Relaxed surfaces of Ti2Ni2Ga (P42/mnm)

Miller indices refer to the conventional cell with roughly a = 6.7 Å, c = 6.0 Å. A slab's termination, or an adsorbate's site, needn't be the most stable one. Unless it was free, the lattice is the bulk crystal's, which may come from another functional.

A (101) slab (12 Ga, 24 Ni and 24 Ti atoms), relaxed in r2SCAN:
60
Lattice="6.6473 0 0 0 9.0685 0 0 0 26.8648" pbc="T T F"
Ni 0.985 1.708 7.432
Ni 2.339 6.242 7.432
Ti 2.389 3.728 7.536
Ti 0.935 8.263 7.536
Ga 3.322 1.027 7.812
Ga 0.002 5.562 7.812
Ti 5.387 2.929 8.152
Ti 4.584 7.463 8.152
Ni 5.734 0.531 8.412
Ni 4.237 5.065 8.412
Ni 0.856 3.6 9.232
Ni 2.468 8.134 9.232
Ti 1.202 1.153 9.778
Ti 2.121 5.687 9.778
Ga 3.317 3.127 10.087
Ga 0.007 7.661 10.087
Ni 5.79 2.364 10.432
Ni 4.181 6.898 10.432
Ti 4.38 0.4 10.492
Ti 5.591 4.934 10.492
Ni 2.464 1.471 11.884
Ti 1.036 3.434 11.87
Ni 0.859 6.005 11.884
Ti 2.287 7.968 11.87
Ga 0 0.693 12.299
Ga 3.324 5.228 12.299
Ti 4.574 2.663 12.589
Ti 5.397 7.198 12.589
Ni 4.185 0.231 13.045
Ni 5.786 4.765 13.045
Ni 2.463 3.289 13.82
Ni 0.861 7.823 13.82
Ti 2.074 0.856 14.275
Ti 1.25 5.39 14.275
Ga 0 2.826 14.566
Ga 3.324 7.36 14.566
Ti 5.611 0.085 14.995
Ni 4.183 2.048 14.981
Ti 4.36 4.619 14.995
Ni 5.788 6.583 14.981
Ni 0.858 1.155 16.433
Ti 2.267 3.119 16.373
Ni 2.466 5.689 16.433
Ti 1.056 7.653 16.373
Ga 3.33 0.392 16.778
Ga 6.641 4.926 16.778
Ti 5.445 2.366 17.087
Ti 4.526 6.9 17.087
Ni 4.179 4.453 17.633
Ni 5.792 8.988 17.633
Ni 0.913 2.988 18.452
Ni 2.41 7.523 18.452
Ti 1.26 0.59 18.712
Ti 2.063 5.125 18.712
Ga 3.326 2.492 19.053
Ga 6.645 7.026 19.053
Ti 5.712 4.325 19.329
Ti 4.259 8.86 19.329
Ni 5.663 1.812 19.433
Ni 4.308 6.346 19.433

A (101) slab (12 Ga, 24 Ni and 24 Ti atoms), relaxed in r2SCAN:
60
Lattice="6.6473 0 0 0 9.0685 0 0 0 27.4726" pbc="T T F"
Ni 2.381 3.473 7.682
Ni 0.942 8.008 7.682
Ti 2.26 0.972 7.913
Ti 1.063 5.506 7.913
Ga 0.051 2.845 8.158
Ga 3.273 7.38 8.158
Ni 4.283 2.243 8.48
Ni 5.688 6.778 8.48
Ti 5.407 0.152 8.581
Ti 4.564 4.686 8.581
Ni 0.861 1.049 9.784
Ni 2.463 5.584 9.784
Ti 2.382 3.041 10.011
Ti 0.942 7.575 10.011
Ga 3.303 0.361 10.412
Ga 0.021 4.895 10.412
Ti 5.419 2.321 10.668
Ti 4.552 6.855 10.668
Ni 4.188 4.418 11.059
Ni 5.783 8.953 11.059
Ni 0.856 2.929 11.85
Ni 2.468 7.463 11.85
Ti 1.265 0.504 12.311
Ti 2.059 5.038 12.311
Ga 3.344 2.455 12.618
Ga 6.627 6.99 12.618
Ni 5.806 1.688 13.032
Ni 4.165 6.222 13.032
Ti 5.603 4.273 13.051
Ti 4.368 8.807 13.051
Ni 2.482 0.816 14.441
Ti 1.044 2.766 14.422
Ni 0.841 5.351 14.441
Ti 2.28 7.3 14.422
Ga 0.02 0.049 14.855
Ga 3.303 4.583 14.855
Ti 4.589 2 15.162
Ti 5.382 6.534 15.162
Ni 5.791 4.109 15.623
Ni 4.18 8.644 15.623
Ni 2.46 2.62 16.414
Ni 0.864 7.154 16.414
Ti 2.096 0.184 16.804
Ti 1.228 4.718 16.804
Ga 6.627 2.143 17.06
Ga 3.344 6.678 17.06
Ti 4.266 3.997 17.461
Ti 5.705 8.532 17.461
Ni 4.184 1.455 17.689
Ni 5.787 5.989 17.689
Ti 2.083 2.353 18.891
Ti 1.241 6.887 18.891
Ni 0.96 0.261 18.993
Ni 2.364 4.795 18.993
Ga 6.597 4.193 19.315
Ga 3.374 8.727 19.315
Ti 5.584 1.532 19.559
Ti 4.387 6.066 19.559
Ni 4.266 3.565 19.791
Ni 5.705 8.099 19.791

A (212) slab (20 Ga, 40 Ni and 40 Ti atoms), relaxed in r2SCAN:
100
Lattice="9.0685 0 0 4.1959 14.0426 0 0 0 25.402" pbc="T T F"
Ga 8.114 2.742 7.67
Ti 1.526 3.912 8.149
Ni 6.258 10.547 8.136
Ni 9.701 14.025 8.112
Ni 3.944 3.402 8.313
Ti 6.114 4.673 8.329
Ti 3.791 10.875 8.333
Ni 0.974 1.443 8.394
Ga 3.463 5.949 8.386
Ti 9.937 6.94 8.445
Ni 7.346 6.972 8.363
Ga 5.67 13.007 8.446
Ti 8.262 11.842 8.596
Ni 10.808 12.013 8.635
Ti 8.02 0.139 8.67
Ni 8.52 4.916 8.727
Ni 2.874 8.449 8.731
Ti 3.416 0.971 8.926
Ti 5.352 8.342 8.942
Ga 6.008 2.07 9.397
Ga 8.052 9.105 9.434
Ni 5.416 6.241 10.025
Ni 2.165 2.718 10.082
Ti 10.631 10.149 10.186
Ti 8.704 2.935 10.346
Ni 7.28 13.169 10.443
Ni 3.969 9.693 10.513
Ti 6.075 10.953 10.511
Ti 9.837 13.38 10.468
Ti 4.123 4.017 10.584
Ni 6.694 4.265 10.593
Ga 10.454 5.22 10.585
Ni 9.99 7.804 10.564
Ti 7.882 6.491 10.652
Ga 12.566 12.252 10.678
Ti 1.116 0.513 10.914
Ti 3.339 7.281 10.933
Ni 8.537 11.172 10.946
Ni 7.624 0.657 10.957
Ga 3.792 1.303 11.69
Ga 5.915 8.342 11.689
Ti 6.375 2.407 12.271
Ni 11.233 9.01 12.302
Ni 5.474 12.565 12.311
Ti 8.657 9.19 12.392
Ti 1.83 3.228 12.544
Ni 3.049 5.42 12.531
Ni 8.814 1.902 12.639
Ti 5.631 5.559 12.566
Ga 8.341 4.49 12.69
Ga 10.473 11.479 12.712
Ni 5.804 0.024 12.763
Ti 4.114 10.409 12.836
Ni 6.697 10.548 12.871
Ti 7.915 12.74 12.858
Ti 10.157 6.778 13.01
Ni 4.271 3.404 13.091
Ni 7.581 6.958 13.1
Ti 12.439 13.561 13.131
Ga 1.757 0.622 13.712
Ga 3.83 7.626 13.713
Ni 6.994 1.269 14.445
Ti 4.433 1.413 14.488
Ni 10.277 4.796 14.456
Ti 6.406 8.687 14.469
Ga 6.248 3.716 14.724
Ti 10.932 9.477 14.75
Ni 8.823 8.164 14.838
Ga 8.359 10.748 14.817
Ni 12.12 11.703 14.809
Ti 5.622 11.951 14.818
Ti 8.977 2.588 14.934
Ti 3.67 5.015 14.891
Ni 5.776 6.275 14.889
Ni 2.466 2.799 14.959
Ti 10.109 13.033 15.056
Ti 8.183 5.819 15.216
Ni 7.58 13.251 15.32
Ni 4.329 9.727 15.377
Ga 10.761 6.863 15.968
Ga 12.806 13.898 16.005
Ti 2.134 0.954 16.476
Ti 4.393 7.626 16.46
Ti 6.597 1.787 16.732
Ni 6.871 7.519 16.671
Ni 10.294 11.052 16.675
Ni 8.006 3.955 16.767
Ti 1.483 4.127 16.806
Ni 4.575 0.483 17.008
Ga 4.075 2.961 16.956
Ti 8.877 9.028 16.957
Ni 11.468 8.996 17.039
Ga 6.283 10.019 17.016
Ti 5.954 5.093 17.069
Ti 3.631 11.295 17.073
Ni 5.801 12.566 17.089
Ni 9.113 1.943 17.29
Ni 3.487 5.421 17.267
Ti 8.219 12.056 17.253
Ga 10.7 13.226 17.732

A (110) slab (12 Ga, 24 Ni and 24 Ti atoms), relaxed in r2SCAN with the first 24 atoms held:
60
Lattice="6.1685 0 0 0 9.4008 0 0 0 28.5168" pbc="T T F"
Ni 1.335 0 11.511
Ni 4.834 0 11.511
Ti 0 4.7 11.766
Ti 3.084 4.7 12.05
Ga 1.542 2.35 12.65
Ga 4.626 2.35 12.65
Ga 1.542 7.051 12.65
Ga 4.626 7.051 12.65
Ti 3.084 0 13.25
Ti 0 0 13.535
Ni 1.335 4.7 13.79
Ni 4.834 4.7 13.79
Ni 1.749 1.211 15.001
Ni 4.419 1.211 15.001
Ti 0 2.95 15.001
Ti 3.084 3.235 15.001
Ti 3.084 6.166 15.001
Ti 0 6.451 15.001
Ni 1.749 8.19 15.001
Ni 4.419 8.19 15.001
Ni 1.335 4.7 16.211
Ni 4.834 4.7 16.211
Ti 0 0 16.466
Ti 3.084 0 16.751
Ti 3.084 0 7.699
Ga 1.55 2.369 8.111
Ga 4.619 2.369 8.111
Ga 1.55 7.032 8.111
Ga 4.619 7.032 8.111
Ti 3.084 4.7 8.565
Ti 0 4.7 8.796
Ni 1.251 0 9.045
Ni 4.918 0 9.045
Ti 0 1.799 10.344
Ni 1.775 3.516 10.293
Ni 4.394 3.516 10.293
Ni 1.775 5.885 10.293
Ni 4.394 5.885 10.293
Ti 0 7.602 10.344
Ti 3.084 1.439 10.393
Ti 3.084 7.961 10.393
Ga 1.552 2.363 17.334
Ga 4.617 2.363 17.334
Ga 1.552 7.038 17.334
Ga 4.617 7.038 17.334
Ti 3.084 4.7 17.947
Ti 0 4.7 18.254
Ni 1.319 0 18.476
Ni 4.85 0 18.476
Ti 3.084 1.449 19.607
Ti 0 1.799 19.613
Ti 0 7.602 19.613
Ti 3.084 7.952 19.607
Ni 1.776 3.511 19.776
Ni 4.393 3.511 19.776
Ni 1.776 5.89 19.776
Ni 4.393 5.89 19.776
Ni 1.288 0 20.852
Ni 4.881 0 20.852
Ti 0 4.7 21.008

A (001) slab (8 Ga, 16 Ni and 16 Ti atoms), relaxed in r2SCAN with the first 20 atoms held:
40
Lattice="6.6473 0 0 0 6.6473 0 0 0 25.7022" pbc="T T F"
Ti 1.238 1.238 10.434
Ti 4.36 2.287 10.434
Ti 2.287 4.36 10.434
Ti 5.41 5.41 10.434
Ni 5.791 0.856 11.769
Ni 0.856 5.791 11.769
Ga 3.324 0 11.976
Ga 0 3.324 11.976
Ni 2.468 2.468 12.184
Ni 4.18 4.18 12.184
Ti 1.036 1.036 13.519
Ti 4.561 2.086 13.519
Ti 2.086 4.561 13.519
Ti 5.611 5.611 13.519
Ni 2.468 2.468 14.853
Ni 4.18 4.18 14.853
Ga 3.324 0 15.061
Ga 0 3.324 15.061
Ni 5.791 0.856 15.268
Ni 0.856 5.791 15.268
Ti 1.043 1.043 7.471
Ti 4.544 2.103 7.451
Ti 2.103 4.544 7.451
Ti 5.605 5.605 7.471
Ni 2.47 2.47 8.581
Ni 4.177 4.177 8.581
Ga 3.324 0 8.815
Ga 0 3.324 8.815
Ni 5.79 0.858 9.012
Ni 0.858 5.79 9.012
Ti 1.232 1.232 16.594
Ti 4.359 2.288 16.62
Ti 2.288 4.359 16.62
Ti 5.416 5.416 16.594
Ga 3.324 0 18.036
Ni 5.722 0.925 17.968
Ga 0 3.324 18.036
Ni 0.925 5.722 17.968
Ni 2.417 2.417 18.262
Ni 4.23 4.23 18.262

A (112) slab (16 Ga, 32 Ni and 32 Ti atoms), relaxed in r2SCAN:
80
Lattice="9.4008 0 0 0 11.2439 0 0 0 24.6681" pbc="T T F"
Ni 3.505 8.041 7.5
Ni 5.896 8.041 7.5
Ti 4.7 10.341 7.675
Ni 0 7.028 7.82
Ti 0 4.674 7.901
Ni 4.7 1.529 8.051
Ga 2.324 0.574 8.496
Ga 7.077 0.574 8.496
Ti 2.942 3.291 8.547
Ti 6.458 3.291 8.547
Ga 2.348 6.101 8.457
Ga 7.052 6.101 8.457
Ti 1.506 8.918 8.591
Ti 7.895 8.918 8.591
Ni 4.7 5.12 8.714
Ni 0 10.871 9.095
Ti 0 2.046 9.249
Ti 4.7 7.465 9.488
Ni 3.494 9.716 9.551
Ni 5.907 9.716 9.551
Ni 1.211 4.29 9.895
Ni 8.19 4.29 9.895
Ti 0 6.549 10.145
Ni 4.7 3.138 10.153
Ti 4.7 0.697 10.26
Ni 0 8.95 10.596
Ti 3.26 5.058 11.04
Ti 6.14 5.058 11.04
Ti 1.747 10.694 11.043
Ti 7.653 10.694 11.043
Ga 2.338 2.242 11.052
Ga 7.063 2.242 11.052
Ga 2.36 7.887 11.109
Ga 7.041 7.887 11.109
Ni 0 1.183 11.42
Ti 4.7 9.486 11.841
Ni 4.7 7.037 11.893
Ti 0 3.573 12.012
Ni 1.219 5.767 12.142
Ni 8.182 5.767 12.142
Ni 3.481 0.456 12.526
Ni 5.92 0.456 12.526
Ti 4.7 2.65 12.656
Ti 0 7.98 12.827
Ni 0 10.429 12.775
Ni 4.7 5.04 13.248
Ti 1.44 1.165 13.628
Ti 7.961 1.165 13.628
Ga 2.363 3.98 13.616
Ga 7.038 3.98 13.616
Ti 2.953 6.773 13.626
Ti 6.448 6.773 13.626
Ga 2.341 9.579 13.56
Ga 7.06 9.579 13.56
Ni 4.7 8.516 14.072
Ti 0 5.526 14.408
Ni 0 3.084 14.515
Ti 4.7 10.917 14.523
Ni 3.49 1.932 14.773
Ni 5.911 1.932 14.773
Ni 1.206 7.75 15.117
Ni 8.194 7.75 15.117
Ti 0 10.001 15.181
Ti 4.7 4.177 15.419
Ni 4.7 6.595 15.573
Ni 0 1.103 15.954
Ti 1.758 2.932 16.121
Ti 7.643 2.932 16.121
Ti 3.195 8.549 16.077
Ti 6.206 8.549 16.077
Ga 2.352 0.121 16.211
Ga 7.049 0.121 16.211
Ga 2.377 5.649 16.172
Ga 7.024 5.649 16.172
Ni 0 4.694 16.617
Ti 4.7 1.548 16.767
Ni 4.7 10.439 16.848
Ti 0 7.125 16.994
Ni 1.196 9.426 17.168
Ni 8.205 9.426 17.168

A (310) slab (20 Ga, 40 Ni and 40 Ti atoms), relaxed in r2SCAN:
100
Lattice="6.1685 0 0 0 21.0208 0 0 0 24.137" pbc="T T F"
Ni 1.772 3.169 7.229
Ni 4.397 3.169 7.229
Ti 3.084 17.653 7.484
Ni 1.429 11.85 7.661
Ni 4.739 11.85 7.661
Ti 3.084 13.845 7.714
Ti 0 14.004 7.74
Ti 0 17.68 7.751
Ni 1.537 6.864 7.882
Ni 4.632 6.864 7.882
Ga 1.594 9.364 7.904
Ga 4.574 9.364 7.904
Ga 1.54 20.035 7.977
Ga 4.628 20.035 7.977
Ti 0 1.642 8.225
Ti 0 4.689 8.232
Ni 1.66 15.729 8.237
Ni 4.508 15.729 8.237
Ti 3.084 1.449 8.499
Ti 3.084 4.775 8.499
Ti 3.084 11.374 9.4
Ni 1.783 17.887 9.423
Ni 4.385 17.887 9.423
Ti 0 11.34 9.523
Ti 0 7.77 9.64
Ti 3.084 7.482 9.69
Ni 1.318 0.59 9.935
Ni 4.851 0.59 9.935
Ni 1.293 5.687 10.027
Ni 4.876 5.687 10.027
Ga 1.545 13.717 9.988
Ga 4.623 13.717 9.988
Ga 1.487 3.144 10.116
Ga 4.682 3.144 10.116
Ti 0 16.162 10.219
Ti 0 19.446 10.303
Ni 1.756 9.424 10.391
Ni 4.412 9.424 10.391
Ti 3.084 16.007 10.423
Ti 3.084 19.735 10.417
Ni 1.721 11.594 11.444
Ni 4.448 11.594 11.444
Ti 3.084 4.976 11.637
Ti 3.084 1.346 11.715
Ti 0 1.534 11.884
Ti 0 4.879 11.959
Ni 1.353 15.258 12.032
Ni 4.816 15.258 12.032
Ga 1.518 7.357 12.068
Ga 4.65 7.357 12.068
Ga 1.537 17.868 12.068
Ga 4.631 17.868 12.068
Ni 1.353 20.477 12.105
Ni 4.816 20.477 12.105
Ti 0 9.836 12.178
Ti 0 13.18 12.253
Ti 3.084 13.368 12.422
Ti 3.084 9.738 12.5
Ni 1.721 3.12 12.693
Ni 4.448 3.12 12.693
Ni 1.756 5.29 13.746
Ni 4.412 5.29 13.746
Ti 3.084 16 13.72
Ti 3.084 19.728 13.714
Ti 0 16.289 13.834
Ti 0 19.573 13.918
Ga 1.487 11.571 14.021
Ga 4.682 11.571 14.021
Ga 1.545 0.998 14.149
Ga 4.623 0.998 14.149
Ni 1.293 9.027 14.11
Ni 4.876 9.027 14.11
Ni 1.318 14.125 14.202
Ni 4.851 14.125 14.202
Ti 3.084 7.232 14.447
Ti 0 6.944 14.497
Ti 0 3.374 14.614
Ti 3.084 3.341 14.737
Ni 1.783 17.848 14.714
Ni 4.385 17.848 14.714
Ti 3.084 9.94 15.638
Ti 3.084 13.265 15.638
Ti 0 10.026 15.905
Ti 0 13.072 15.912
Ni 1.66 20.006 15.9
Ni 4.508 20.006 15.9
Ga 1.594 5.351 16.233
Ga 4.574 5.351 16.233
Ga 1.54 15.7 16.16
Ga 4.628 15.7 16.16
Ni 1.537 7.851 16.255
Ni 4.632 7.851 16.255
Ti 0 0.711 16.397
Ti 3.084 0.87 16.423
Ti 0 18.055 16.386
Ni 1.429 2.864 16.476
Ni 4.739 2.864 16.476
Ti 3.084 18.083 16.653
Ni 1.772 11.546 16.908
Ni 4.397 11.546 16.908

A (101) slab with N added as an adsorbate (8 Ga, 1 N, 16 Ni and 16 Ti atoms), relaxed in r2SCAN with the first 20 atoms held:
41
Lattice="6.6473 0 0 0 9.0685 0 0 0 22.3432" pbc="T T F"
Ni 0.983 1.741 6.184
Ni 2.341 6.275 6.184
Ti 2.385 3.757 6.277
Ti 0.939 8.291 6.277
Ga 3.32 1.052 6.567
Ga 0.004 5.586 6.567
Ti 5.383 2.949 6.907
Ti 4.588 7.484 6.907
Ni 5.734 0.557 7.158
Ni 4.237 5.092 7.158
Ni 0.857 3.628 7.988
Ni 2.467 8.162 7.988
Ti 1.193 1.171 8.517
Ti 2.13 5.705 8.517
Ga 3.317 3.14 8.829
Ga 0.007 7.674 8.829
Ti 4.397 0.418 9.241
Ni 5.79 2.4 9.195
Ti 5.575 4.952 9.241
Ni 4.181 6.934 9.195
Ti 1.081 3.455 10.587
Ti 2.252 8.009 10.584
Ni 2.458 1.46 10.685
Ni 0.874 6.012 10.652
Ga 3.33 5.245 10.99
Ga 0.011 0.726 11.065
Ti 4.519 2.724 11.29
Ti 5.48 7.222 11.322
Ni 4.228 0.256 11.841
Ni 5.788 4.772 11.822
Ni 2.38 3.324 12.685
Ni 0.972 7.825 12.671
Ti 1.245 5.463 12.939
Ti 2.101 0.893 13.074
Ga 6.638 2.8 13.275
Ga 3.331 7.374 13.437
Ni 4.331 2.174 13.614
Ti 4.26 4.605 13.566
Ni 5.687 6.602 13.614
Ti 5.719 0.005 13.717
N 3.815 0.35 13.824

A (101) slab with N added as an adsorbate (8 Ga, 1 N, 16 Ni and 16 Ti atoms), relaxed in r2SCAN with the first 20 atoms held:
41
Lattice="6.6473 0 0 0 9.0685 0 0 0 22.3432" pbc="T T F"
Ni 0.983 1.741 6.184
Ni 2.341 6.275 6.184
Ti 2.385 3.757 6.277
Ti 0.939 8.291 6.277
Ga 3.32 1.052 6.567
Ga 0.004 5.586 6.567
Ti 5.383 2.949 6.907
Ti 4.588 7.484 6.907
Ni 5.734 0.557 7.158
Ni 4.237 5.092 7.158
Ni 0.857 3.628 7.988
Ni 2.467 8.162 7.988
Ti 1.193 1.171 8.517
Ti 2.13 5.705 8.517
Ga 3.317 3.14 8.829
Ga 0.007 7.674 8.829
Ti 4.397 0.418 9.241
Ni 5.79 2.4 9.195
Ti 5.575 4.952 9.241
Ni 4.181 6.934 9.195
Ti 1.045 3.469 10.619
Ti 2.241 7.983 10.605
Ni 2.461 1.5 10.687
Ni 0.877 5.955 10.707
Ga 0 0.709 10.999
Ga 3.343 5.255 10.991
Ti 4.506 2.68 11.317
Ti 5.468 7.207 11.315
Ni 4.225 0.238 11.817
Ni 5.729 4.736 11.862
Ni 2.402 3.241 12.733
Ni 0.945 7.823 12.702
Ti 2.08 0.904 12.94
Ti 1.149 5.443 13.1
Ga 6.615 2.715 13.195
Ga 3.326 7.47 13.306
Ti 5.777 0.091 13.574
Ni 5.56 6.673 13.6
Ni 4.33 1.995 13.676
Ti 4.318 4.523 13.82
N 2.51 4.591 14.077

A (101) slab with O added as an adsorbate (8 Ga, 16 Ni, 1 O and 16 Ti atoms), relaxed in r2SCAN with the first 20 atoms held:
41
Lattice="6.6473 0 0 0 9.0685 0 0 0 22.3432" pbc="T T F"
Ni 0.983 1.741 6.184
Ni 2.341 6.275 6.184
Ti 2.385 3.757 6.277
Ti 0.939 8.291 6.277
Ga 3.32 1.052 6.567
Ga 0.004 5.586 6.567
Ti 5.383 2.949 6.907
Ti 4.588 7.484 6.907
Ni 5.734 0.557 7.158
Ni 4.237 5.092 7.158
Ni 0.857 3.628 7.988
Ni 2.467 8.162 7.988
Ti 1.193 1.171 8.517
Ti 2.13 5.705 8.517
Ga 3.317 3.14 8.829
Ga 0.007 7.674 8.829
Ti 4.397 0.418 9.241
Ni 5.79 2.4 9.195
Ti 5.575 4.952 9.241
Ni 4.181 6.934 9.195
Ti 1.079 3.413 10.607
Ni 0.881 5.973 10.638
Ti 2.187 7.995 10.606
Ni 2.456 1.436 10.719
Ga 3.33 5.205 10.993
Ga 0.025 0.717 11.117
Ti 5.501 7.156 11.341
Ti 4.528 2.622 11.382
Ni 4.201 0.081 11.657
Ni 5.8 4.741 11.806
Ni 2.384 3.235 12.697
Ni 0.939 7.873 12.737
Ti 1.252 5.419 12.925
Ti 2.325 0.799 13.232
Ga 3.305 7.181 13.169
Ga 0.01 2.77 13.254
Ti 4.269 4.656 13.527
Ni 5.7 6.669 13.645
Ti 5.378 0.069 13.652
Ni 4.333 2.336 13.836
O 3.754 0.605 14.494

A (101) slab with O added as an adsorbate (8 Ga, 16 Ni, 1 O and 16 Ti atoms), relaxed in r2SCAN with the first 20 atoms held:
41
Lattice="6.6473 0 0 0 9.0685 0 0 0 22.3432" pbc="T T F"
Ni 0.983 1.741 6.184
Ni 2.341 6.275 6.184
Ti 2.385 3.757 6.277
Ti 0.939 8.291 6.277
Ga 3.32 1.052 6.567
Ga 0.004 5.586 6.567
Ti 5.383 2.949 6.907
Ti 4.588 7.484 6.907
Ni 5.734 0.557 7.158
Ni 4.237 5.092 7.158
Ni 0.857 3.628 7.988
Ni 2.467 8.162 7.988
Ti 1.193 1.171 8.517
Ti 2.13 5.705 8.517
Ga 3.317 3.14 8.829
Ga 0.007 7.674 8.829
Ti 4.397 0.418 9.241
Ni 5.79 2.4 9.195
Ti 5.575 4.952 9.241
Ni 4.181 6.934 9.195
Ti 1.083 3.437 10.601
Ni 0.858 6 10.623
Ti 2.274 8.025 10.594
Ni 2.46 1.454 10.697
Ga 3.307 5.251 11.001
Ga 0.003 0.733 11.061
Ti 4.515 2.678 11.327
Ti 5.438 7.259 11.317
Ni 5.732 4.822 11.795
Ni 4.195 0.219 11.906
Ni 0.919 7.791 12.56
Ni 2.36 3.277 12.676
Ti 1.236 5.455 12.928
Ti 2.058 0.89 13.176
Ga 6.596 2.997 13.288
Ga 3.315 7.298 13.252
Ti 4.181 4.634 13.544
Ni 4.35 2.108 13.581
Ni 5.655 6.641 13.606
Ti 5.897 0.078 13.753
O 0.743 0.832 14.499

A (101) slab (8 Ga, 16 Ni and 16 Ti atoms), relaxed in r2SCAN with the first 20 atoms held:
40
Lattice="6.6473 0 0 0 9.0685 0 0 0 22.3432" pbc="T T F"
Ni 0.983 1.741 6.184
Ni 2.341 6.275 6.184
Ti 2.385 3.757 6.277
Ti 0.939 8.291 6.277
Ga 3.32 1.052 6.567
Ga 0.004 5.586 6.567
Ti 5.383 2.949 6.907
Ti 4.588 7.484 6.907
Ni 5.734 0.557 7.158
Ni 4.237 5.092 7.158
Ni 0.857 3.628 7.988
Ni 2.467 8.162 7.988
Ti 1.193 1.171 8.517
Ti 2.13 5.705 8.517
Ga 3.317 3.14 8.829
Ga 0.007 7.674 8.829
Ti 4.397 0.418 9.241
Ni 5.79 2.4 9.195
Ti 5.575 4.952 9.241
Ni 4.181 6.934 9.195
Ni 2.466 1.457 10.65
Ti 1.075 3.441 10.602
Ni 0.858 5.992 10.649
Ti 2.25 7.975 10.601
Ga 6.641 0.717 11.016
Ga 3.331 5.253 11.016
Ti 4.517 2.686 11.326
Ti 5.454 7.22 11.326
Ni 4.181 0.229 11.855
Ni 5.789 4.764 11.854
Ni 2.409 3.299 12.688
Ni 0.914 7.834 12.688
Ti 2.064 0.906 12.938
Ti 1.261 5.441 12.937
Ga 6.644 2.805 13.274
Ga 3.327 7.336 13.273
Ti 5.708 0.099 13.566
Ti 4.262 4.634 13.567
Ni 4.308 2.117 13.659
Ni 5.663 6.65 13.659
